Relaxed structures: I4/mcm CuAl2(110) on Pm-3m ScPt3(111)

4 cells of CuAl2(110) on 3 of ScPt3(111), with [1-11] along [1-21]; the film is strained by +1.6% and −0.5% in the plane and −0.3% along its normal. The learned potential PET-MAD placed the film on the substrate, for up to three pairs of terminations. DFT then relaxed up to 6 Å on each side of the interface, with the rest of the substrate held and the rest of the film rigid, and the same atoms of each slab alone.

The interface (48 Al, 24 Cu, 54 Pt and 18 Sc atoms), relaxed in r2SCAN+rVV10:
144
Lattice="0 9.7329 0 -8.4289 -4.8664 0 0 0 38.4" pbc="T T F"
Sc -5.623 -3.241 7.065
Pt -7.052 -0.822 7.094
Pt -4.189 -0.824 7.093
Pt -1.433 -0.822 7.094
Sc -2.813 1.626 7.065
Pt -5.622 1.657 7.095
Pt -0.002 1.657 7.095
Pt -6.999 4.043 7.093
Pt -4.242 4.044 7.094
Pt -1.38 4.043 7.093
Pt -2.812 6.524 7.095
Sc -0.004 6.492 7.065
Sc -2.811 -1.62 9.335
Sc -5.62 3.246 9.335
Sc -0.001 3.246 9.335
Pt -7.022 -4.05 9.374
Pt -5.62 -1.621 9.373
Pt -7.027 0.815 9.373
Pt -4.213 0.816 9.374
Pt -1.408 0.815 9.373
Pt -2.81 3.245 9.373
Pt -4.217 5.682 9.373
Pt -1.403 5.683 9.374
Pt -0.001 8.111 9.373
Pt -7.024 -2.433 11.646
Pt -4.215 -2.433 11.646
Sc -5.619 0 11.646
Pt -2.81 0 11.646
Sc 0 0 11.646
Pt -7.024 2.433 11.646
Pt -4.215 2.433 11.646
Pt -1.405 2.433 11.646
Pt -5.619 4.866 11.646
Sc -2.81 4.866 11.646
Pt 0 4.866 11.646
Pt -1.405 7.3 11.646
Sc -5.619 -3.244 13.94
Pt -7.024 -0.811 13.94
Pt -4.215 -0.811 13.94
Pt -1.405 -0.811 13.94
Pt -5.619 1.622 13.94
Sc -2.81 1.622 13.94
Pt 0 1.622 13.94
Pt -7.024 4.055 13.94
Pt -4.215 4.055 13.94
Pt -1.405 4.055 13.94
Pt -2.81 6.489 13.94
Sc 0 6.489 13.94
Pt -5.627 -1.644 16.225
Pt -7.05 0.821 16.227
Pt -4.204 0.817 16.223
Pt -1.419 0.825 16.24
Pt -2.806 3.229 16.238
Pt -7.005 5.685 16.24
Pt -4.238 5.689 16.236
Pt -1.392 5.697 16.239
Pt -0.005 8.088 16.232
Sc -2.81 -1.61 16.256
Sc -5.609 3.239 16.255
Sc -0.014 3.237 16.255
Sc -5.668 -0.026 18.302
Sc -8.391 4.836 18.3
Sc -2.817 4.914 18.302
Pt -4.224 -2.423 18.643
Pt -2.818 0.045 18.634
Pt -7.026 2.425 18.645
Pt -4.186 2.412 18.622
Pt -7.025 -2.435 18.664
Pt -1.466 2.402 18.711
Pt -5.636 4.875 18.714
Pt -0.008 4.872 18.654
Pt -1.409 7.285 18.722
Al -8.412 -3.198 20.603
Al -4.197 -0.767 20.59
Al -1.425 -0.782 20.583
Al -8.386 1.643 20.58
Al -5.562 1.617 20.582
Al -4.205 4.013 20.582
Al -1.338 4.044 20.601
Al -5.578 6.509 20.576
Al -6.968 -0.784 21.14
Al -2.761 1.639 21.226
Al -6.983 4.075 21.18
Al -2.765 6.51 21.154
Cu -6.968 -3.219 22.601
Cu -4.835 -2.045 22.602
Cu -2.77 -0.789 22.589
Cu -0.644 0.407 22.579
Cu -6.979 1.681 22.602
Cu -4.858 2.838 22.59
Cu -2.764 4.089 22.571
Cu -0.617 5.274 22.598
Al -0.653 2.854 23.203
Al -4.902 5.266 23.241
Al -0.691 7.693 23.236
Al -4.87 0.416 23.266
Al -6.28 -1.971 24.669
Al -7.618 0.364 24.66
Al -2.082 0.457 24.669
Al -3.409 2.798 24.658
Al -6.282 2.902 24.676
Al -7.632 5.234 24.659
Al -2.058 5.322 24.662
Al -3.392 7.656 24.665
Al -4.842 0.404 25.978
Al -0.627 2.837 25.978
Al -4.842 5.271 25.978
Al -0.627 7.704 25.978
Cu -6.948 -3.244 26.737
Cu -4.841 -2.028 26.736
Cu -2.734 -0.811 26.737
Cu -0.626 0.406 26.736
Cu -6.948 1.622 26.737
Cu -4.841 2.839 26.736
Cu -2.734 4.055 26.737
Cu -0.626 5.272 26.736
Al -6.949 -0.811 27.479
Al -2.734 1.622 27.479
Al -6.949 4.055 27.479
Al -2.734 6.489 27.479
Al -8.37 -3.22 28.813
Al -4.156 -0.787 28.813
Al -8.37 1.646 28.813
Al -5.534 1.598 28.813
Al -1.319 4.031 28.813
Al -4.156 4.079 28.813
Al -5.534 6.464 28.813
Al -1.319 8.897 28.813
Al -6.95 -0.814 30.218
Al -2.736 1.619 30.218
Al -6.95 4.053 30.218
Al -2.736 6.486 30.218
Cu -6.95 -3.246 30.913
Cu -4.841 -2.03 30.914
Cu -2.736 -0.813 30.913
Cu -0.627 0.403 30.914
Cu -6.95 1.62 30.913
Cu -4.841 2.837 30.914
Cu -2.736 4.053 30.913
Cu -0.627 5.27 30.914
Al -4.844 0.405 31.321
Al -0.629 2.838 31.321
Al -4.844 5.271 31.321
Al -0.629 7.704 31.321

The strained slab of I4/mcm CuAl2(110) alone (48 Al and 24 Cu atoms), relaxed in r2SCAN+rVV10:
72
Lattice="0 9.7329 0 -8.4289 -4.8664 0 0 0 24" pbc="T T F"
Al -8.418 -3.222 6.55
Al -4.203 -0.789 6.55
Al -8.418 1.643 6.549
Al -5.542 1.608 6.549
Al -1.328 4.041 6.549
Al -4.203 4.077 6.549
Al -5.543 6.474 6.549
Al -1.329 8.908 6.55
Al -6.981 -0.807 7.847
Al -2.766 1.627 7.84
Al -6.98 4.06 7.842
Al -2.766 6.493 7.844
Cu -6.98 -3.24 8.68
Cu -4.873 -2.023 8.688
Cu -2.765 -0.806 8.68
Cu -0.659 0.41 8.689
Cu -6.98 1.627 8.678
Cu -4.873 2.843 8.689
Cu -2.766 4.06 8.679
Cu -0.658 5.276 8.689
Al -4.872 0.411 9.365
Al -0.66 2.843 9.364
Al -4.873 5.276 9.364
Al -0.658 7.71 9.364
Al -6.304 -1.977 10.782
Al -7.651 0.363 10.78
Al -2.09 0.457 10.782
Al -3.437 2.797 10.78
Al -6.304 2.889 10.781
Al -7.652 5.229 10.781
Al -2.09 5.323 10.782
Al -3.437 7.663 10.781
Al -4.869 0.408 12.102
Al -0.654 2.841 12.102
Al -4.869 5.275 12.102
Al -0.654 7.708 12.102
Cu -6.976 -3.24 12.861
Cu -4.868 -2.024 12.86
Cu -2.761 -0.807 12.861
Cu -0.654 0.41 12.86
Cu -6.976 1.626 12.861
Cu -4.868 2.843 12.86
Cu -2.761 4.059 12.861
Cu -0.654 5.276 12.86
Al -6.976 -0.807 13.603
Al -2.761 1.626 13.603
Al -6.976 4.059 13.603
Al -2.761 6.493 13.603
Al -8.397 -3.216 14.937
Al -4.183 -0.783 14.937
Al -5.561 1.602 14.938
Al -8.397 1.65 14.937
Al -1.346 4.035 14.938
Al -4.183 4.083 14.937
Al -5.561 6.468 14.938
Al -1.346 8.901 14.938
Al -6.977 -0.81 16.342
Al -2.763 1.623 16.342
Al -6.977 4.056 16.342
Al -2.763 6.49 16.342
Cu -6.977 -3.243 17.037
Cu -4.869 -2.026 17.038
Cu -2.763 -0.809 17.037
Cu -0.654 0.407 17.038
Cu -6.977 1.624 17.037
Cu -4.869 2.841 17.038
Cu -2.763 4.057 17.037
Cu -0.654 5.274 17.038
Al -4.871 0.408 17.445
Al -0.656 2.842 17.445
Al -4.871 5.275 17.445
Al -0.656 7.708 17.445

The interface (48 Al, 24 Cu, 54 Pt and 18 Sc atoms), relaxed in r2SCAN+rVV10:
144
Lattice="0 9.7329 0 -8.4289 -4.8664 0 0 0 38.4" pbc="T T F"
Sc -5.623 -3.241 7.038
Sc -2.813 1.626 7.038
Sc -0.004 6.492 7.038
Pt -7.052 -0.822 7.068
Pt -4.189 -0.824 7.067
Pt -1.433 -0.822 7.068
Pt -5.622 1.657 7.069
Pt -0.002 1.657 7.069
Pt -6.999 4.043 7.067
Pt -4.242 4.044 7.068
Pt -1.38 4.043 7.067
Pt -2.812 6.524 7.069
Pt -7.022 -4.05 9.348
Pt -5.62 -1.621 9.347
Sc -2.811 -1.62 9.309
Pt -7.027 0.815 9.347
Pt -4.213 0.816 9.348
Pt -1.408 0.815 9.347
Sc -5.62 3.246 9.309
Pt -2.81 3.245 9.347
Sc -0.001 3.246 9.309
Pt -4.217 5.682 9.347
Pt -1.403 5.683 9.348
Pt -0.001 8.111 9.347
Pt -7.024 -2.433 11.62
Pt -4.215 -2.433 11.62
Sc -5.619 0 11.62
Pt -2.81 0 11.62
Sc 0 0 11.62
Pt -7.024 2.433 11.62
Pt -4.215 2.433 11.62
Pt -1.405 2.433 11.62
Pt -5.619 4.866 11.62
Sc -2.81 4.866 11.62
Pt 0 4.866 11.62
Pt -1.405 7.3 11.62
Sc -5.619 -3.244 13.914
Pt -7.024 -0.811 13.914
Pt -4.215 -0.811 13.914
Pt -1.405 -0.811 13.914
Pt -5.619 1.622 13.914
Sc -2.81 1.622 13.914
Pt 0 1.622 13.914
Pt -7.024 4.055 13.914
Pt -4.215 4.055 13.914
Pt -1.405 4.055 13.914
Pt -2.81 6.489 13.914
Sc 0 6.489 13.914
Pt -6.999 -4.04 16.175
Pt -5.613 -1.612 16.231
Pt -7.015 0.813 16.23
Pt -4.215 0.81 16.235
Pt -1.427 0.833 16.188
Pt -2.804 3.215 16.189
Sc -5.63 3.273 16.22
Pt -4.234 5.677 16.213
Pt -1.382 5.693 16.175
Sc -2.786 8.086 16.218
Pt -0.011 8.097 16.215
Sc -0.006 3.239 16.27
Sc -0.015 0.092 18.278
Sc -2.739 4.805 18.278
Pt -6.925 -2.503 18.496
Sc -5.604 0.011 18.525
Pt -2.76 -0.016 18.477
Pt -7.031 2.49 18.49
Pt -4.207 2.484 18.477
Pt -0.015 4.985 18.495
Pt -4.164 7.274 18.487
Pt -1.373 2.453 19.282
Pt -5.575 4.857 19.321
Pt -1.398 7.343 19.33
Al -7.745 -1.227 20.425
Al -3.422 1.271 20.478
Al -7.667 3.608 20.581
Al -3.518 6.158 20.58
Cu -7.682 -3.669 20.831
Cu -5.628 -2.377 20.849
Cu -3.528 -1.142 20.789
Cu -1.359 -0.019 20.833
Cu -5.559 2.395 20.78
Cu -3.501 3.706 20.837
Cu -1.393 4.92 20.824
Cu -7.669 1.181 20.865
Al -5.593 0.014 21.742
Al -1.37 2.454 21.81
Al -5.594 4.89 21.829
Al -1.369 7.314 21.838
Al -7.031 -2.388 22.973
Al -4.194 -2.394 22.963
Al -8.374 -0.034 22.971
Al -2.807 0.062 22.961
Al -6.975 2.442 22.966
Al -4.154 2.423 22.963
Al -8.375 4.861 22.975
Al -2.788 4.914 22.974
Al -5.578 0.019 24.387
Al -1.358 2.458 24.429
Al -5.581 4.884 24.449
Al -1.364 7.32 24.446
Cu -7.688 -3.632 25.072
Cu -5.581 -2.41 25.078
Cu -3.476 -1.195 25.061
Cu -1.372 0.024 25.078
Cu -7.68 1.233 25.067
Cu -5.576 2.449 25.072
Cu -3.467 3.666 25.065
Cu -1.36 4.888 25.083
Al -7.685 -1.197 25.83
Al -3.471 1.236 25.83
Al -7.685 3.669 25.83
Al -3.471 6.102 25.83
Al -4.908 -1.147 27.157
Al -6.257 1.192 27.159
Al -0.693 1.286 27.157
Al -2.042 3.625 27.159
Al -4.908 3.72 27.157
Al -6.257 6.058 27.159
Al -0.693 6.153 27.157
Al -2.042 8.491 27.159
Al -7.694 -1.194 28.549
Al -3.48 1.239 28.549
Al -7.694 3.672 28.549
Al -3.48 6.105 28.549
Cu -7.691 -3.626 29.25
Cu -5.584 -2.41 29.251
Cu -3.477 -1.193 29.25
Cu -1.37 0.023 29.251
Cu -7.691 1.24 29.25
Cu -5.584 2.457 29.251
Cu -3.477 3.673 29.25
Cu -1.37 4.89 29.251
Al -5.585 0.022 30.082
Al -1.371 2.455 30.082
Al -5.585 4.888 30.082
Al -1.371 7.322 30.082
Al -7.005 -2.384 31.376
Al -8.378 -0.006 31.376
Al -2.79 0.05 31.376
Al -4.163 2.427 31.376
Al -7.005 2.483 31.376
Al -8.378 4.86 31.376
Al -2.79 4.916 31.376
Al -4.163 7.294 31.376

The strained slab of I4/mcm CuAl2(110) alone (48 Al and 24 Cu atoms), relaxed in r2SCAN+rVV10:
72
Lattice="0 9.7329 0 -8.4289 -4.8664 0 0 0 24" pbc="T T F"
Al -7.689 -1.203 6.487
Al -3.474 1.231 6.487
Al -7.688 3.664 6.487
Al -3.474 6.097 6.487
Cu -3.474 -1.203 6.95
Cu -7.689 -3.636 6.95
Cu -5.581 -2.419 6.95
Cu -1.366 0.014 6.951
Cu -7.689 1.23 6.95
Cu -5.581 2.447 6.95
Cu -3.474 3.664 6.951
Cu -1.367 4.88 6.951
Al -5.581 0.014 7.649
Al -1.367 2.447 7.65
Al -5.581 4.88 7.649
Al -1.367 7.314 7.649
Al -7.009 -2.395 9.052
Al -8.368 -0.009 9.052
Al -2.793 0.038 9.052
Al -4.153 2.424 9.052
Al -7.008 2.47 9.052
Al -8.367 4.856 9.052
Al -2.795 4.905 9.052
Al -4.154 7.291 9.052
Al -5.58 0.014 10.398
Al -1.366 2.447 10.399
Al -5.58 4.881 10.399
Al -1.366 7.314 10.399
Cu -7.688 -3.635 11.145
Cu -5.58 -2.419 11.145
Cu -3.473 -1.202 11.145
Cu -1.365 0.014 11.145
Cu -7.688 1.231 11.145
Cu -5.58 2.447 11.145
Cu -3.473 3.664 11.145
Cu -1.366 4.881 11.145
Al -7.687 -1.203 11.896
Al -3.472 1.23 11.896
Al -7.687 3.664 11.896
Al -3.472 6.097 11.896
Al -4.909 -1.152 13.223
Al -6.258 1.186 13.226
Al -0.695 1.281 13.223
Al -2.044 3.619 13.226
Al -4.909 3.714 13.223
Al -6.258 6.053 13.226
Al -0.695 6.147 13.223
Al -2.044 8.486 13.226
Al -7.696 -1.2 14.616
Al -3.481 1.233 14.616
Al -7.696 3.667 14.616
Al -3.481 6.1 14.616
Cu -7.692 -3.632 15.317
Cu -5.585 -2.415 15.318
Cu -3.478 -1.199 15.317
Cu -1.371 0.018 15.318
Cu -7.692 1.235 15.317
Cu -5.585 2.451 15.318
Cu -3.478 3.668 15.317
Cu -1.371 4.884 15.318
Al -5.586 0.016 16.148
Al -1.372 2.449 16.148
Al -5.586 4.883 16.148
Al -1.372 7.316 16.148
Al -7.006 -2.389 17.443
Al -8.379 -0.012 17.443
Al -2.792 0.044 17.443
Al -4.165 2.422 17.443
Al -7.006 2.477 17.443
Al -8.379 4.855 17.443
Al -2.792 4.91 17.443
Al -4.165 7.288 17.443
